Relaxed structures: P63/mmc Ti(0001) on I-4 BPO4(100)

11 cells of Ti(0001) on 3 of BPO4(100), with [5-4-10] along [011]; the film is strained by +4.1% and +0.9% in the plane and −1.8% along its normal. The learned potential PET-MAD placed the film on the substrate, for up to three pairs of terminations. DFT then relaxed up to 6 Å on each side of the interface, with the rest of the substrate held and the rest of the film rigid, and the same atoms of each slab alone.

The interface (B27O108P27Ti55), relaxed in r2SCAN+rVV10:
217
Lattice="4.3084 6.6485 0 -8.6168 6.6485 0 0 0 43.2" pbc="T T F"
O -1.537 2.576 6.772
O -5.845 9.225 6.772
O -1.537 9.225 6.772
O -7.691 7.532 7.377
O -3.383 7.532 7.377
O 0.926 7.532 7.377
P -2.148 1.774 7.807
P -6.456 8.423 7.807
P -2.148 8.423 7.807
B 0.087 0.277 8.266
B -4.221 6.925 8.266
B 0.087 6.925 8.266
O -5.503 7.295 8.468
O -1.195 7.295 8.468
O 3.114 7.295 8.468
O -3.719 5.855 8.995
O 0.59 5.855 8.995
O -3.719 12.504 8.995
O -2.752 2.471 9.074
O 1.556 2.471 9.074
O -2.752 9.119 9.074
O -1.123 4.144 9.485
O -5.431 10.792 9.485
O -1.122 10.792 9.485
B -2.16 3.299 10.079
P -4.329 4.974 10.121
P -0.021 4.974 10.121
B -6.468 9.948 10.079
B -2.16 9.948 10.079
P -4.329 11.622 10.121
O -3.195 4.141 10.706
O 1.113 4.141 10.706
O -3.195 10.789 10.706
O -1.534 2.506 11.153
O -4.93 5.829 11.237
O -0.622 5.829 11.237
O 3.686 5.829 11.237
O -5.842 9.154 11.153
O -1.534 9.154 11.153
O -7.58 7.464 11.652
O -3.272 7.464 11.652
O 1.037 7.464 11.652
B 0 0 12.28
P -2.154 1.666 12.27
B -4.309 6.649 12.28
B -0.001 6.649 12.28
P -6.462 8.314 12.27
P -2.154 8.314 12.27
O -1.042 0.819 12.897
O -5.35 7.468 12.897
O -1.042 7.468 12.897
O -3.689 5.83 13.319
O 0.619 5.83 13.319
O -3.689 12.478 13.319
O -2.774 2.505 13.391
O 1.535 2.505 13.391
O -2.774 9.154 13.391
O -1.113 4.143 13.813
O -5.421 10.792 13.813
O -1.113 10.792 13.813
B -2.154 3.324 14.432
B 2.154 3.324 14.432
P -4.308 4.986 14.432
P 0 4.986 14.432
B -2.154 9.973 14.432
P -4.308 11.635 14.432
O -3.196 4.143 15.051
O 1.113 4.143 15.051
O -3.196 10.792 15.051
O -1.535 2.505 15.473
O -4.928 5.83 15.545
O -0.619 5.829 15.545
O 3.689 5.829 15.545
O -5.843 9.154 15.473
O -1.535 9.154 15.473
O -7.575 7.468 15.967
O -3.267 7.467 15.967
O 1.042 7.467 15.967
B 0 0 16.586
P -2.154 1.662 16.586
B -4.308 6.649 16.586
B 0 6.648 16.586
P -6.463 8.311 16.586
P -2.154 8.311 16.586
O -1.042 0.819 17.206
O -5.35 7.468 17.206
O -1.042 7.468 17.206
O -3.689 5.83 17.628
O 0.619 5.83 17.628
O -3.689 12.478 17.628
O -2.774 2.505 17.699
O 1.535 2.505 17.699
O -2.774 9.154 17.699
O -1.113 4.143 18.121
O -5.421 10.792 18.121
O -1.113 10.792 18.121
B -2.154 3.324 18.74
B 2.154 3.324 18.74
P -4.308 4.986 18.74
P 0 4.986 18.74
B -2.154 9.973 18.74
P -4.308 11.635 18.74
O -3.196 4.143 19.36
O 1.113 4.143 19.36
O -3.196 10.792 19.36
O -1.535 2.505 19.782
O -5.843 9.154 19.782
O -1.535 9.154 19.782
O -4.928 5.83 19.853
O -0.619 5.829 19.853
O 3.689 5.829 19.853
O -7.575 7.468 20.275
O -3.267 7.467 20.275
O 1.042 7.467 20.275
B -0.001 0.011 20.895
P -2.158 1.669 20.892
B -4.313 6.643 20.906
B -0.005 6.648 20.914
P -6.459 8.305 20.882
P -2.161 8.318 20.902
O -1.046 0.829 21.518
O -5.352 7.465 21.517
O -1.043 7.475 21.523
O 1.538 2.542 21.958
O -2.779 2.551 21.976
O -3.73 5.828 21.978
O 0.606 5.871 22.011
O -2.805 9.156 22.011
O -3.68 12.541 21.955
O -5.409 10.868 22.407
O -1.101 4.192 22.467
O -1.091 10.711 22.458
B -2.147 3.346 23.02
B -6.408 9.981 22.973
P -4.317 4.944 23.087
P 0.046 4.969 23.123
B -2.195 9.971 23.062
P -4.309 11.706 23.076
O 1.179 4.082 23.65
O -3.19 10.846 23.648
O -3.166 4.129 23.677
O -5.735 9.079 23.921
O -1.547 2.47 24.018
O 3.73 5.862 24.24
O -1.709 9.148 24.172
O -4.941 5.65 24.29
O -0.44 5.643 24.428
O -3.279 7.275 24.614
O 1.108 7.293 24.573
O -7.596 7.533 24.575
P 2.092 8.333 25.13
P -6.426 8.372 25.084
B -4.292 6.458 25.343
B -8.522 6.634 25.345
P -2.571 8.479 25.254
B 0.46 6.275 25.415
O -1.018 0.978 25.848
O -5.395 7.422 25.766
O -3.532 9.389 26.036
O -2.961 2.523 26.172
O -6.8 9.384 26.167
O -1.581 7.973 26.338
Ti -4.365 4.36 27.489
Ti 0.614 5.063 27.511
Ti -2.048 6.149 27.478
Ti 3.175 6.415 27.544
Ti 0.244 7.807 27.53
Ti -5.217 10.18 27.49
Ti -2.941 12.12 27.452
Ti -4.879 7.007 27.733
Ti 0.83 1.952 27.817
Ti -1.786 3.197 27.794
Ti -2.35 9.301 27.818
Ti 2.368 4.935 29.726
Ti -3.064 7.523 29.731
Ti 2.134 7.927 29.668
Ti 0.003 3.406 29.843
Ti -2.791 4.662 29.773
Ti -5.537 5.433 29.787
Ti -0.392 6.32 29.766
Ti -8.093 6.801 29.794
Ti -5.785 8.693 29.757
Ti -0.472 9.329 29.773
Ti -3.614 10.632 29.785
Ti 1.017 1.867 32.044
Ti -1.725 3.076 32.044
Ti -4.467 4.285 32.044
Ti 0.625 4.889 32.044
Ti -2.117 6.098 32.044
Ti 2.975 6.702 32.044
Ti -4.858 7.307 32.044
Ti 0.234 7.911 32.044
Ti -2.508 9.12 32.044
Ti -5.25 10.329 32.044
Ti -2.9 12.142 32.044
Ti 0.041 3.245 34.364
Ti -2.701 4.454 34.364
Ti 2.391 5.058 34.364
Ti -5.442 5.662 34.364
Ti -0.351 6.267 34.364
Ti -8.184 6.871 34.364
Ti -3.092 7.476 34.364
Ti 1.999 8.08 34.364
Ti -5.834 8.684 34.364
Ti -0.742 9.289 34.364
Ti -3.484 10.498 34.364
Ti 1.031 1.846 36.495
Ti -1.711 3.055 36.495
Ti -4.453 4.263 36.495
Ti 0.639 4.868 36.495
Ti -2.103 6.077 36.495
Ti 2.989 6.681 36.495
Ti -4.844 7.285 36.495
Ti 0.247 7.89 36.495
Ti -2.494 9.099 36.495
Ti -5.236 10.307 36.495
Ti -2.886 12.121 36.495

The strained slab of P63/mmc Ti(0001) alone (Ti55), relaxed in r2SCAN+rVV10:
55
Lattice="4.3084 6.6485 0 -8.6168 6.6485 0 0 0 22.4" pbc="T T F"
Ti -1.667 2.864 6.779
Ti -4.406 4.073 6.776
Ti 0.684 4.68 6.777
Ti -2.058 5.887 6.777
Ti 3.035 6.49 6.776
Ti -4.799 7.097 6.779
Ti 0.292 7.702 6.78
Ti -7.542 8.304 6.78
Ti -2.448 8.908 6.779
Ti -5.193 10.118 6.78
Ti -2.843 11.931 6.781
Ti 0.088 3.067 8.896
Ti -2.655 4.274 8.897
Ti 2.437 4.879 8.898
Ti -5.395 5.482 8.896
Ti -0.305 6.086 8.897
Ti -8.14 6.691 8.898
Ti -3.044 7.295 8.897
Ti 2.048 7.898 8.897
Ti -5.788 8.503 8.898
Ti -0.695 9.112 8.898
Ti -3.438 10.315 8.897
Ti 1.054 1.681 11.2
Ti -1.687 2.89 11.2
Ti -4.429 4.098 11.2
Ti 0.663 4.703 11.2
Ti -2.079 5.912 11.2
Ti 3.013 6.516 11.2
Ti -4.821 7.12 11.2
Ti 0.271 7.725 11.2
Ti -2.471 8.934 11.2
Ti -5.213 10.143 11.2
Ti -2.862 11.956 11.2
Ti 0.078 3.059 13.521
Ti -2.663 4.268 13.521
Ti 2.428 4.872 13.521
Ti -5.405 5.476 13.521
Ti -0.313 6.081 13.521
Ti -8.147 6.685 13.521
Ti -3.055 7.29 13.521
Ti 2.037 7.894 13.521
Ti -5.797 8.498 13.521
Ti -0.705 9.103 13.521
Ti -3.447 10.312 13.521
Ti 1.068 1.66 15.652
Ti -1.673 2.868 15.652
Ti -4.415 4.077 15.652
Ti 0.677 4.682 15.652
Ti -2.065 5.891 15.652
Ti 3.027 6.495 15.652
Ti -4.807 7.099 15.652
Ti 0.285 7.704 15.652
Ti -2.457 8.912 15.652
Ti -5.199 10.121 15.652
Ti -2.849 11.935 15.652
